Relaxed structures from a DFT study of the Si vacancy at the 30° Shockley partial in Si (Fd-3m)

They can include metastable forms and reference structures, such as a clean host or a free molecule. Learned potentials proposed many of the starting structures, and made any amorphous part.

The defect in the perfect supercell (Si575), relaxed in r2SCAN:
575
Lattice="20.0042 -18.8602 0 20.0042 18.8602 0 0 0 15.3993" pbc="T T T"
Si 17.78 -12.583 -0.001
Si 11.117 -10.221 0
Si 17.784 -10.223 -0.001
Si 13.339 -9.434 0
Si 20.007 -9.434 0
Si 13.337 -7.075 0
Si 20.004 -7.075 0.001
Si 8.893 -6.286 0.001
Si 15.559 -6.288 0.001
Si 22.226 -6.286 0.002
Si 8.888 -3.927 0
Si 15.554 -3.93 0.001
Si 22.216 -3.928 0.001
Si 28.831 -3.885 0.036
Si 4.444 -3.138 0
Si 11.111 -3.14 0
Si 17.777 -3.145 0.001
Si 24.434 -3.137 0.003
Si 4.446 -0.779 -0.001
Si 11.111 -0.781 0
Si 17.778 -0.788 0.002
Si 24.439 -0.781 0.002
Si 6.668 0.012 -0.001
Si 13.333 0.005 0
Si 20 -0.002 0.001
Si 26.659 0.008 0.004
Si 13.335 2.363 0.001
Si 20.004 2.355 0.002
Si 26.666 2.363 0.002
Si 15.563 3.134 0.004
Si 22.226 3.144 0.002
Si 28.892 3.139 0.003
Si 15.572 5.487 0.007
Si 22.23 5.501 0.002
Si 28.896 5.497 0.002
Si 17.793 6.278 0.002
Si 24.452 6.289 0.001
Si 31.12 6.28 0
Si 17.802 8.633 0.001
Si 24.455 8.646 0.001
Si 20.02 9.426 0.002
Si 26.678 9.43 0.001
Si 20.026 11.783 0.006
Si 26.676 11.788 0.001
Si 22.241 12.576 0.004
Si 22.225 14.934 0
Si 32.258 -6.307 1.736
Si 18.89 -15.723 1.923
Si 18.896 -13.364 1.923
Si 25.568 -13.35 1.922
Si 14.449 -12.584 1.923
Si 21.12 -12.574 1.923
Si 14.45 -10.224 1.924
Si 21.126 -10.216 1.922
Si 27.8 -10.199 1.918
Si 10.007 -9.433 1.926
Si 16.673 -9.435 1.925
Si 23.352 -9.425 1.921
Si 30.022 -9.407 1.909
Si 10.004 -7.074 1.926
Si 16.671 -7.076 1.926
Si 23.349 -7.069 1.923
Si 30.025 -7.05 1.887
Si 12.226 -6.287 1.926
Si 18.894 -6.29 1.927
Si 25.573 -6.276 1.923
Si 32.214 -3.954 1.887
Si 5.555 -3.925 1.925
Si 12.221 -3.928 1.926
Si 18.887 -3.932 1.926
Si 25.536 -3.921 1.935
Si 34.437 -3.166 1.909
Si 7.777 -3.137 1.925
Si 14.442 -3.142 1.925
Si 21.108 -3.144 1.927
Si 1.102 -0.788 1.921
Si 7.778 -0.778 1.924
Si 14.443 -0.783 1.926
Si 21.11 -0.787 1.927
Si 27.766 -0.768 1.935
Si 34.443 -0.807 1.918
Si 3.327 0.002 1.923
Si 10 0.011 1.923
Si 16.667 -0.003 1.928
Si 23.331 0.002 1.928
Si 29.999 -0.019 1.923
Si 36.664 -0.014 1.92
Si 30.005 2.343 1.923
Si 36.671 2.345 1.922
Si 3.333 2.361 1.923
Si 10.002 2.372 1.922
Si 16.671 2.354 1.93
Si 23.336 2.359 1.927
Si 18.893 3.14 1.927
Si 25.558 3.147 1.928
Si 32.228 3.125 1.921
Si 5.557 3.152 1.923
Si 12.222 3.163 1.919
Si 12.225 5.526 1.915
Si 18.899 5.497 1.928
Si 25.562 5.503 1.927
Si 32.231 5.487 1.923
Si 7.787 6.303 1.92
Si 14.453 6.291 1.919
Si 21.12 6.286 1.927
Si 27.787 6.284 1.927
Si 14.468 8.649 1.922
Si 21.125 8.643 1.928
Si 27.789 8.642 1.926
Si 16.689 9.419 1.925
Si 23.345 9.433 1.927
Si 16.675 11.769 1.922
Si 23.345 11.79 1.929
Si 18.894 12.569 1.919
Si 25.567 12.577 1.928
Si 18.872 14.925 1.914
Si 21.1 15.715 1.919
Si 27.742 -3.116 1.955
Si 20.002 -16.505 3.849
Si 22.226 -15.716 3.849
Si 15.562 -13.368 3.849
Si 22.232 -13.358 3.849
Si 17.785 -12.578 3.849
Si 24.455 -12.568 3.848
Si 11.118 -10.223 3.849
Si 17.788 -10.22 3.849
Si 24.46 -10.21 3.848
Si 13.34 -9.435 3.85
Si 20.012 -9.433 3.849
Si 26.684 -9.423 3.846
Si 20.011 -7.075 3.85
Si 26.692 -7.066 3.843
Si 28.92 -6.28 3.835
Si 28.889 -3.925 3.848
Si 35.551 -3.937 3.841
Si 31.119 -3.17 3.836
Si 4.437 -3.141 3.848
Si 11.11 -3.138 3.85
Si 4.44 -0.783 3.848
Si 11.109 -0.778 3.849
Si 31.118 -0.809 3.843
Si 37.779 -0.793 3.847
Si 6.663 0.006 3.849
Si 13.331 0.01 3.848
Si 33.338 -0.016 3.846
Si 33.34 2.343 3.848
Si 6.667 2.365 3.849
Si 13.331 2.37 3.847
Si 35.562 3.134 3.848
Si 8.89 3.154 3.848
Si 8.894 5.513 3.847
Si 11.116 6.302 3.846
Si 31.122 6.278 3.849
Si 11.117 8.66 3.841
Si 13.342 9.439 3.835
Si 13.331 11.792 3.774
Si 15.554 12.566 3.835
Si 22.224 12.576 3.85
Si 22.216 14.933 3.847
Si 17.77 15.71 3.846
Si 19.998 18.857 3.848
Si 13.338 -7.076 3.85
Si 8.894 -6.285 3.851
Si 15.559 -6.289 3.851
Si 22.235 -6.287 3.851
Si 8.887 -3.925 3.85
Si 15.553 -3.93 3.85
Si 22.216 -3.93 3.854
Si 17.775 -3.146 3.851
Si 24.433 -3.14 3.859
Si 17.776 -0.788 3.852
Si 24.442 -0.783 3.853
Si 19.998 -0.001 3.851
Si 26.662 0.011 3.859
Si 20.003 2.355 3.851
Si 26.668 2.365 3.854
Si 15.556 3.149 3.85
Si 22.225 3.145 3.851
Si 28.897 3.133 3.851
Si 15.559 5.508 3.851
Si 22.23 5.502 3.852
Si 28.9 5.492 3.85
Si 17.785 6.284 3.851
Si 24.452 6.291 3.851
Si 17.792 8.639 3.855
Si 24.456 8.648 3.851
Si 20.011 9.43 3.851
Si 26.678 9.431 3.851
Si 20 11.787 3.851
Si 26.676 11.789 3.852
Si 18.892 -15.721 5.775
Si 18.896 -13.363 5.775
Si 25.565 -13.353 5.775
Si 14.451 -12.581 5.775
Si 21.12 -12.574 5.775
Si 14.452 -10.222 5.775
Si 21.124 -10.216 5.775
Si 27.793 -10.207 5.775
Si 10.008 -9.434 5.775
Si 16.675 -9.435 5.775
Si 23.348 -9.428 5.775
Si 10.006 -7.074 5.775
Si 16.673 -7.076 5.775
Si 23.353 -7.071 5.775
Si 30.017 -7.063 5.775
Si 12.227 -6.286 5.775
Si 18.897 -6.291 5.775
Si 25.58 -6.284 5.775
Si 32.242 -6.296 5.775
Si 5.549 -3.925 5.775
Si 12.221 -3.927 5.775
Si 18.884 -3.933 5.775
Si 25.558 -3.928 5.775
Si 32.224 -3.942 5.775
Si 34.446 -3.156 5.775
Si 7.773 -3.139 5.775
Si 14.442 -3.139 5.775
Si 21.102 -3.145 5.775
Si 27.781 -3.143 5.775
Si 1.105 -0.787 5.775
Si 7.775 -0.78 5.775
Si 14.441 -0.779 5.775
Si 21.109 -0.787 5.775
Si 27.781 -0.786 5.775
Si 34.448 -0.798 5.775
Si 3.329 0.002 5.775
Si 9.998 0.008 5.775
Si 16.665 0.002 5.775
Si 23.33 0.003 5.775
Si 30.01 -0.021 5.775
Si 36.67 -0.008 5.775
Si 30.01 2.341 5.775
Si 36.673 2.35 5.775
Si 3.333 2.36 5.775
Si 9.999 2.367 5.775
Si 16.667 2.36 5.775
Si 23.336 2.36 5.775
Si 5.556 3.149 5.775
Si 18.891 3.141 5.775
Si 32.231 3.131 5.775
Si 12.222 3.155 5.775
Si 25.557 3.153 5.775
Si 12.223 5.514 5.775
Si 18.896 5.497 5.775
Si 25.563 5.507 5.775
Si 32.233 5.49 5.775
Si 7.784 6.296 5.775
Si 14.446 6.299 5.775
Si 21.118 6.288 5.775
Si 27.789 6.282 5.775
Si 21.123 8.645 5.775
Si 27.79 8.641 5.775
Si 14.447 8.66 5.775
Si 10.012 9.441 5.775
Si 16.673 9.43 5.775
Si 23.344 9.434 5.775
Si 16.657 11.785 5.775
Si 23.338 11.791 5.775
Si 18.883 12.572 5.774
Si 25.561 12.577 5.775
Si 18.882 14.929 5.775
Si 21.106 15.716 5.775
Si 20.003 -16.505 7.701
Si 22.226 -15.716 7.701
Si 15.562 -13.368 7.701
Si 22.232 -13.358 7.701
Si 17.785 -12.578 7.701
Si 24.455 -12.568 7.701
Si 11.118 -10.223 7.7
Si 17.788 -10.22 7.701
Si 24.461 -10.21 7.702
Si 13.34 -9.435 7.7
Si 20.012 -9.433 7.701
Si 26.685 -9.423 7.704
Si 13.338 -7.076 7.7
Si 20.011 -7.075 7.7
Si 26.692 -7.066 7.707
Si 8.894 -6.285 7.699
Si 15.559 -6.289 7.699
Si 22.235 -6.287 7.699
Si 28.92 -6.28 7.714
Si 8.887 -3.925 7.699
Si 15.553 -3.93 7.699
Si 22.216 -3.93 7.695
Si 28.889 -3.926 7.702
Si 35.551 -3.938 7.708
Si 31.119 -3.17 7.714
Si 4.437 -3.141 7.702
Si 11.11 -3.138 7.7
Si 17.775 -3.146 7.699
Si 24.433 -3.14 7.691
Si 4.44 -0.782 7.701
Si 11.109 -0.778 7.701
Si 17.777 -0.788 7.698
Si 24.442 -0.783 7.696
Si 31.118 -0.809 7.706
Si 37.779 -0.793 7.702
Si 6.664 0.006 7.701
Si 13.331 0.01 7.701
Si 19.998 -0.001 7.699
Si 26.662 0.011 7.691
Si 33.338 -0.016 7.704
Si 33.34 2.343 7.702
Si 6.667 2.365 7.701
Si 13.331 2.37 7.703
Si 20.003 2.355 7.698
Si 26.668 2.365 7.695
Si 15.556 3.148 7.699
Si 22.225 3.145 7.699
Si 28.897 3.132 7.699
Si 35.562 3.133 7.701
Si 8.89 3.154 7.702
Si 8.894 5.513 7.702
Si 15.559 5.508 7.698
Si 22.23 5.502 7.698
Si 28.9 5.492 7.7
Si 11.116 6.302 7.703
Si 17.785 6.284 7.698
Si 24.452 6.291 7.699
Si 31.122 6.277 7.701
Si 17.792 8.639 7.694
Si 24.456 8.647 7.699
Si 11.117 8.66 7.708
Si 13.342 9.439 7.714
Si 20.011 9.43 7.698
Si 26.678 9.431 7.698
Si 20.001 11.787 7.698
Si 26.676 11.789 7.697
Si 15.554 12.566 7.714
Si 22.224 12.576 7.699
Si 22.216 14.933 7.703
Si 17.77 15.71 7.703
Si 19.998 18.857 7.701
Si 13.331 11.792 7.775
Si 18.89 -15.723 9.627
Si 18.896 -13.364 9.627
Si 25.568 -13.35 9.627
Si 14.449 -12.584 9.626
Si 21.121 -12.574 9.627
Si 14.45 -10.224 9.626
Si 21.126 -10.216 9.627
Si 27.8 -10.199 9.632
Si 10.007 -9.433 9.624
Si 16.673 -9.435 9.625
Si 23.352 -9.425 9.629
Si 30.022 -9.408 9.641
Si 10.004 -7.074 9.624
Si 16.671 -7.076 9.624
Si 23.349 -7.069 9.627
Si 12.226 -6.287 9.624
Si 18.894 -6.29 9.623
Si 25.573 -6.276 9.627
Si 5.555 -3.925 9.624
Si 12.221 -3.928 9.624
Si 18.887 -3.932 9.623
Si 25.536 -3.921 9.615
Si 34.437 -3.166 9.641
Si 7.777 -3.137 9.625
Si 14.442 -3.142 9.624
Si 21.108 -3.144 9.622
Si 27.742 -3.116 9.595
Si 1.102 -0.788 9.628
Si 7.778 -0.778 9.626
Si 14.443 -0.783 9.624
Si 21.11 -0.787 9.623
Si 27.766 -0.768 9.615
Si 34.443 -0.808 9.632
Si 3.327 0.002 9.627
Si 10 0.011 9.627
Si 16.667 -0.003 9.622
Si 23.331 0.003 9.621
Si 29.999 -0.019 9.627
Si 36.664 -0.014 9.629
Si 30.005 2.343 9.627
Si 36.671 2.345 9.627
Si 3.333 2.361 9.627
Si 10.002 2.372 9.628
Si 16.671 2.354 9.62
Si 23.336 2.359 9.623
Si 18.893 3.14 9.623
Si 25.558 3.147 9.622
Si 32.228 3.125 9.629
Si 5.557 3.152 9.627
Si 12.222 3.163 9.63
Si 12.225 5.526 9.635
Si 18.899 5.497 9.621
Si 25.562 5.503 9.623
Si 32.231 5.487 9.627
Si 7.787 6.303 9.629
Si 14.454 6.291 9.63
Si 21.121 6.286 9.622
Si 27.787 6.284 9.623
Si 14.468 8.649 9.627
Si 21.125 8.643 9.621
Si 27.789 8.642 9.623
Si 16.689 9.419 9.624
Si 23.345 9.433 9.623
Si 16.675 11.769 9.627
Si 23.345 11.79 9.62
Si 18.894 12.569 9.63
Si 25.567 12.577 9.622
Si 18.872 14.925 9.635
Si 21.1 15.715 9.63
Si 30.025 -7.05 9.663
Si 32.214 -3.954 9.663
Si 32.258 -6.307 9.813
Si 11.117 -10.221 11.549
Si 13.339 -9.434 11.549
Si 20.007 -9.434 11.55
Si 13.337 -7.075 11.549
Si 20.004 -7.075 11.549
Si 8.893 -6.286 11.549
Si 15.559 -6.288 11.549
Si 22.226 -6.286 11.547
Si 8.888 -3.927 11.549
Si 15.554 -3.93 11.549
Si 22.216 -3.928 11.548
Si 28.831 -3.886 11.514
Si 4.444 -3.138 11.55
Si 11.11 -3.14 11.549
Si 17.777 -3.145 11.549
Si 24.434 -3.137 11.546
Si 11.11 -0.781 11.55
Si 17.778 -0.788 11.548
Si 24.439 -0.781 11.547
Si 13.333 0.005 11.549
Si 20 -0.002 11.548
Si 26.659 0.008 11.546
Si 13.335 2.363 11.549
Si 20.004 2.355 11.548
Si 26.666 2.363 11.548
Si 15.563 3.134 11.546
Si 22.226 3.144 11.548
Si 28.892 3.139 11.547
Si 15.572 5.487 11.543
Si 22.23 5.501 11.548
Si 28.896 5.497 11.548
Si 17.793 6.278 11.548
Si 24.452 6.289 11.548
Si 31.12 6.28 11.549
Si 17.802 8.633 11.548
Si 24.455 8.646 11.548
Si 20.02 9.426 11.547
Si 26.678 9.43 11.548
Si 20.026 11.783 11.543
Si 26.676 11.788 11.548
Si 22.241 12.576 11.546
Si 22.225 14.934 11.549
Si 20 -16.51 11.552
Si 22.225 -15.715 11.552
Si 15.558 -13.375 11.552
Si 22.234 -13.356 11.553
Si 17.78 -12.583 11.551
Si 24.46 -12.56 11.553
Si 17.784 -10.223 11.55
Si 24.47 -10.203 11.556
Si 26.697 -9.402 11.558
Si 26.682 -7.05 11.563
Si 28.899 -6.227 11.565
Si 35.524 -3.972 11.574
Si 31.062 -3.171 11.565
Si 4.446 -0.779 11.55
Si 31.099 -0.806 11.563
Si 37.769 -0.806 11.556
Si 6.668 0.012 11.551
Si 33.322 -0.036 11.558
Si 39.995 -0.008 11.554
Si 33.335 2.33 11.556
Si 6.673 2.373 11.552
Si 35.554 3.124 11.552
Si 8.894 3.165 11.554
Si 8.904 5.529 11.556
Si 11.12 6.328 11.565
Si 11.142 8.699 11.574
Si 13.38 9.423 11.576
Si 15.582 12.537 11.576
Si 17.748 15.698 11.565
Si 13.388 11.753 11.841
Si 18.867 -15.749 13.475
Si 18.883 -13.383 13.475
Si 25.601 -13.307 13.474
Si 14.448 -12.582 13.475
Si 21.109 -12.584 13.475
Si 14.45 -10.222 13.474
Si 21.116 -10.223 13.474
Si 27.889 -10.086 13.474
Si 10.006 -9.433 13.474
Si 16.672 -9.434 13.475
Si 23.341 -9.429 13.474
Si 30.14 -9.174 13.474
Si 10.004 -7.074 13.474
Si 16.671 -7.076 13.474
Si 23.332 -7.071 13.474
Si 30.215 -6.682 13.474
Si 12.226 -6.287 13.475
Si 18.893 -6.289 13.475
Si 25.551 -6.274 13.474
Si 31.931 -4.259 13.475
Si 5.555 -3.926 13.474
Si 12.222 -3.928 13.474
Si 18.886 -3.931 13.474
Si 25.54 -3.917 13.474
Si 34.256 -3.355 13.475
Si 7.777 -3.139 13.474
Si 14.444 -3.142 13.474
Si 21.107 -3.143 13.474
Si 27.756 -3.127 13.475
Si 34.366 -0.929 13.474
Si 1.114 -0.78 13.474
Si 7.778 -0.78 13.475
Si 14.444 -0.783 13.475
Si 21.109 -0.786 13.474
Si 27.763 -0.774 13.475
Si 36.608 -0.08 13.474
Si 3.339 0.015 13.474
Si 10 0.007 13.475
Si 16.668 -0.003 13.475
Si 23.331 0.003 13.475
Si 29.988 -0.001 13.475
Si 36.641 2.3 13.475
Si 3.349 2.378 13.474
Si 10.003 2.366 13.475
Si 16.672 2.354 13.474
Si 23.335 2.36 13.475
Si 29.999 2.356 13.475
Si 18.895 3.139 13.475
Si 25.557 3.148 13.475
Si 32.225 3.131 13.475
Si 5.576 3.181 13.475
Si 12.225 3.151 13.475
Si 12.233 5.51 13.475
Si 18.901 5.495 13.475
Si 25.561 5.504 13.474
Si 32.23 5.491 13.475
Si 14.47 6.25 13.475
Si 21.122 6.285 13.475
Si 27.786 6.284 13.475
Si 7.831 6.378 13.475
Si 14.487 8.591 13.474
Si 21.127 8.642 13.474
Si 27.788 8.642 13.474
Si 16.697 9.415 13.474
Si 23.347 9.431 13.474
Si 16.737 11.773 13.474
Si 23.346 11.789 13.474
Si 18.939 12.569 13.474
Si 25.566 12.575 13.474
Si 18.893 14.926 13.474
Si 21.115 15.722 13.474
Si 13.388 11.754 15.108
Si 20 -16.51 15.397
Si 22.225 -15.715 15.397
Si 15.558 -13.375 15.397
Si 22.234 -13.357 15.396
Si 24.459 -12.56 15.396
Si 24.47 -10.203 15.393
Si 26.697 -9.402 15.39
Si 26.681 -7.05 15.386
Si 28.899 -6.227 15.384
Si 35.524 -3.972 15.375
Si 31.062 -3.17 15.384
Si 31.099 -0.805 15.386
Si 37.768 -0.806 15.392
Si 33.322 -0.036 15.391
Si 39.994 -0.008 15.394
Si 33.335 2.33 15.393
Si 6.673 2.373 15.398
Si 35.554 3.124 15.397
Si 8.894 3.165 15.395
Si 8.904 5.529 15.393
Si 11.12 6.328 15.384
Si 11.141 8.699 15.375
Si 13.38 9.424 15.372
Si 15.582 12.537 15.372
Si 17.748 15.698 15.384
